Relaxed structures: P-6m2 WN(10-12) on P63cm GdInO3(10-10)

5 cells of WN(10-12) on 1 of GdInO3(10-10), with [4-2-2-3] along [1-210]; the film is strained by −0.9% and −3.4% in the plane and +2.2% along its normal. The learned potential PET-MAD placed the film on the substrate, for up to three pairs of terminations. DFT then relaxed up to 6 Å on each side of the interface, with the rest of the substrate held and the rest of the film rigid, and the same atoms of each slab alone.

The strained slab of P-6m2 WN(10-12) alone (50 N and 50 W atoms), relaxed in r2SCAN+rVV10:
100
Lattice="6.3234 0 0 0 12.2973 0 0 0 25.6" pbc="T T F"
W 5.108 0.396 6.886
W 0.05 2.855 6.886
W 1.314 5.315 6.886
W 2.579 7.774 6.886
W 3.844 10.234 6.886
N 0.782 0.939 7.565
N 2.046 3.398 7.565
N 3.311 5.858 7.565
N 4.576 8.317 7.565
N 5.84 10.776 7.565
W 2.585 0.051 7.95
W 3.85 2.51 7.951
W 5.115 4.97 7.951
W 0.056 7.429 7.951
W 1.321 9.889 7.951
N 4.448 0.673 8.802
N 5.713 3.132 8.802
N 0.654 5.592 8.802
N 1.919 8.051 8.802
N 3.184 10.511 8.802
W 1.342 2.211 9.223
W 2.607 4.67 9.223
W 3.872 7.13 9.223
W 5.136 9.589 9.223
W 0.077 12.049 9.223
N 1.95 0.359 10.079
N 3.214 2.819 10.079
N 4.479 5.278 10.08
N 5.744 7.738 10.08
N 0.685 10.197 10.079
W 5.108 1.909 10.496
W 0.05 4.369 10.496
W 1.314 6.828 10.496
W 2.579 9.288 10.496
W 3.843 11.747 10.496
N 5.759 0.047 11.306
N 0.7 2.507 11.306
N 1.964 4.966 11.306
N 3.229 7.426 11.306
N 4.494 9.885 11.306
W 2.626 1.601 11.776
W 3.891 4.06 11.776
W 5.156 6.519 11.776
W 0.097 8.979 11.776
W 1.362 11.438 11.776
N 4.521 2.214 12.617
N 5.786 4.674 12.617
N 0.727 7.133 12.617
N 1.992 9.593 12.617
N 3.256 12.052 12.617
W 0.1 1.295 13.041
W 1.364 3.754 13.041
W 2.629 6.214 13.041
W 3.894 8.673 13.041
W 5.158 11.133 13.041
N 2.008 1.901 13.879
N 3.273 4.36 13.879
N 4.538 6.82 13.879
N 5.802 9.279 13.879
N 0.744 11.739 13.879
W 3.927 0.981 14.312
W 5.192 3.44 14.312
W 0.133 5.9 14.312
W 1.398 8.359 14.312
W 2.663 10.819 14.312
N 5.818 1.594 15.194
N 0.76 4.054 15.194
N 2.025 6.513 15.194
N 3.289 8.973 15.194
N 4.554 11.432 15.194
W 1.364 0.687 15.533
W 2.629 3.146 15.533
W 3.893 5.606 15.533
W 5.158 8.065 15.533
W 0.099 10.525 15.533
N 3.273 1.29 16.328
N 4.537 3.749 16.328
N 5.802 6.209 16.328
N 0.743 8.668 16.328
N 2.008 11.128 16.328
W 5.211 0.359 16.897
W 0.152 2.819 16.897
W 1.417 5.278 16.897
W 2.682 7.738 16.897
W 3.946 10.197 16.897
N 0.758 0.968 17.529
N 2.022 3.428 17.529
N 3.287 5.887 17.529
N 4.552 8.347 17.529
N 5.816 10.806 17.529
W 2.614 0.09 17.97
W 3.879 2.55 17.97
W 5.143 5.009 17.97
W 0.085 7.469 17.97
W 1.349 9.928 17.97
N 4.289 0.791 18.708
N 5.554 3.251 18.708
N 0.495 5.71 18.708
N 1.76 8.17 18.708
N 3.025 10.629 18.708

The interface (24 Gd, 24 In, 50 N, 72 O and 50 W atoms), relaxed in r2SCAN+rVV10:
220
Lattice="6.3234 0 0 0 12.2973 0 0 0 48" pbc="T T F"
O 5.258 4.834 6.897
O 1.067 10.982 6.896
O 2.953 3.292 6.964
O 3.373 9.444 6.963
In 5.002 2.816 7.118
In 1.323 8.965 7.118
O 4.979 0.798 7.154
Gd 3.159 5.589 7.206
O 1.348 6.947 7.152
Gd 3.165 11.741 7.207
O 2.02 0.693 8.636
O 4.304 6.84 8.634
Gd 6.32 5.708 8.739
Gd 0.003 11.856 8.739
In 2.037 2.797 8.754
O 6.298 3.138 8.817
In 4.288 8.945 8.751
O 0.027 9.289 8.817
O 2.158 4.936 9.015
O 4.165 11.084 9.015
Gd 3.164 0.028 10.64
O 5.447 0.756 10.613
O 3.138 2.443 10.569
In 5.244 2.835 10.619
O 5.098 4.943 10.589
Gd 3.159 6.177 10.64
O 0.877 6.904 10.612
O 3.187 8.591 10.568
In 1.081 8.984 10.619
O 1.227 11.092 10.59
O 2.196 4.933 12.248
O 4.127 11.082 12.248
In 2.107 2.837 12.402
O 0 3.176 12.401
Gd 0 5.714 12.401
In 4.216 8.985 12.402
O 0 9.324 12.401
Gd 0 11.863 12.401
O 2.016 0.761 12.56
O 4.307 6.91 12.56
O 5.178 0.761 14.068
O 1.146 6.91 14.068
In 5.269 2.837 14.226
O 3.162 3.176 14.226
Gd 3.162 5.714 14.226
In 1.054 8.985 14.226
O 3.162 9.324 14.226
Gd 3.162 11.863 14.226
O 5.358 4.933 14.379
O 0.966 11.082 14.379
Gd 0 0.023 16.052
O 2.291 0.761 16.052
O 0 2.46 16.052
In 2.109 2.837 16.052
O 1.931 4.933 16.052
Gd 0 6.172 16.052
O 4.032 6.91 16.052
O 0 8.609 16.052
In 4.214 8.985 16.052
O 4.392 11.082 16.052
O 5.358 4.933 17.724
O 0.966 11.082 17.724
In 5.269 2.837 17.878
O 3.162 3.176 17.877
Gd 3.162 5.714 17.877
In 1.054 8.985 17.878
O 3.162 9.324 17.877
Gd 3.162 11.863 17.877
O 5.178 0.761 18.036
O 1.146 6.91 18.036
O 2.016 0.761 19.544
O 4.307 6.91 19.544
In 2.107 2.837 19.702
O 0 3.176 19.703
Gd 0 5.714 19.703
In 4.216 8.985 19.702
O 0 9.324 19.703
Gd 0 11.863 19.703
O 2.196 4.933 19.856
O 4.127 11.082 19.856
Gd 3.162 0.023 21.528
O 5.453 0.761 21.528
O 3.162 2.46 21.528
In 5.271 2.837 21.528
O 5.093 4.933 21.528
Gd 3.162 6.172 21.528
O 0.87 6.91 21.528
O 3.162 8.609 21.528
In 1.053 8.985 21.528
O 1.23 11.082 21.528
O 2.141 4.925 23.129
O 4.156 11.071 23.242
In 2.088 2.785 23.31
O 0.034 3.151 23.269
Gd 0.013 5.71 23.276
In 4.214 8.991 23.435
Gd 0.039 11.846 23.371
O 4.282 6.908 23.501
O 0.043 9.34 23.453
O 2.085 0.701 23.596
O 3.274 3.25 24.963
Gd 3.175 5.717 25.024
O 5.184 0.714 25.098
In 5.358 2.82 25.08
O 1.123 6.941 25.067
O 5.356 4.916 25.201
In 1.043 9.055 25.347
Gd 3.281 11.774 25.256
O 3.205 9.392 25.363
O 1.016 11.174 25.472
O 0.576 2.409 26.336
O 3.956 6.824 26.709
In 2.525 2.857 26.835
Gd 6.072 6.299 26.757
Gd 0.274 0.324 26.971
O 2.617 0.637 27.211
O 6.282 8.6 27.256
O 4.776 11.254 27.373
In 3.537 8.685 27.456
O 1.387 5.045 27.854
W 3.005 1.124 29.085
W 6.101 8.52 29.2
W 4.738 10.958 29.207
W 2.139 3.729 29.306
W 0.932 6.076 29.474
N 5.417 0.529 30.05
N 4.071 3.005 30.064
N 2.954 5.526 30.112
N 1.582 7.956 30.119
N 0.362 10.405 30.07
W 3.49 8.872 30.25
W 0.923 1.491 30.406
W 5.904 3.907 30.528
W 4.739 6.41 30.456
W 2.224 11.276 30.484
N 2.789 0.847 31.258
N 1.5 3.313 31.341
N 5.318 8.257 31.287
N 4.082 10.649 31.276
N 0.237 5.763 31.397
W 4.656 1.74 31.629
W 3.426 4.221 31.72
W 0.918 9.148 31.75
W 5.968 11.606 31.689
W 2.21 6.721 31.759
N 5.289 3.594 32.519
N 4.064 6.083 32.548
N 0.235 1.144 32.554
N 2.814 8.559 32.59
N 1.498 11.001 32.574
W 2.139 2.055 32.994
W 0.876 4.522 33.027
W 5.932 6.998 33.021
W 4.689 9.439 32.966
W 3.405 11.904 32.951
N 4.035 1.45 33.784
N 2.791 3.914 33.813
N 1.548 6.39 33.836
N 0.272 8.848 33.829
N 5.293 11.309 33.785
W 5.941 2.376 34.222
W 4.731 4.828 34.25
W 3.47 7.304 34.284
W 2.19 9.766 34.272
W 0.897 12.217 34.26
N 1.55 1.762 35.111
N 0.285 4.221 35.111
N 5.344 6.681 35.111
N 4.079 9.14 35.111
N 2.815 11.599 35.111
W 4.717 0.222 35.535
W 3.452 2.681 35.535
W 2.188 5.141 35.535
W 0.923 7.6 35.535
W 5.982 10.059 35.535
N 5.361 2.075 36.373
N 4.096 4.535 36.373
N 2.831 6.994 36.373
N 1.567 9.454 36.373
N 0.302 11.913 36.373
W 2.221 0.536 36.805
W 0.956 2.995 36.805
W 6.015 5.455 36.805
W 4.75 7.914 36.805
W 3.486 10.373 36.805
N 2.848 2.382 37.688
N 1.583 4.841 37.688
N 0.318 7.301 37.688
N 5.377 9.76 37.688
N 4.112 12.22 37.688
W 5.981 0.83 38.027
W 4.716 3.289 38.027
W 3.452 5.749 38.027
W 2.187 8.208 38.027
W 0.922 10.668 38.027
N 1.566 0.227 38.822
N 0.302 2.686 38.822
N 5.36 5.146 38.822
N 4.096 7.605 38.822
N 2.831 10.064 38.822
W 3.505 1.157 39.391
W 2.24 3.617 39.391
W 0.976 6.076 39.391
W 6.034 8.536 39.391
W 4.77 10.995 39.391
N 5.375 0.548 40.023
N 4.11 3.008 40.023
N 2.845 5.467 40.023
N 1.581 7.927 40.023
N 0.316 10.386 40.023
W 0.908 1.426 40.464
W 5.966 3.886 40.464
W 4.702 6.345 40.464
W 3.437 8.805 40.464
W 2.172 11.264 40.464
N 2.583 0.725 41.202
N 1.318 3.185 41.202
N 0.053 5.644 41.202
N 5.112 8.104 41.202
N 3.847 10.563 41.202
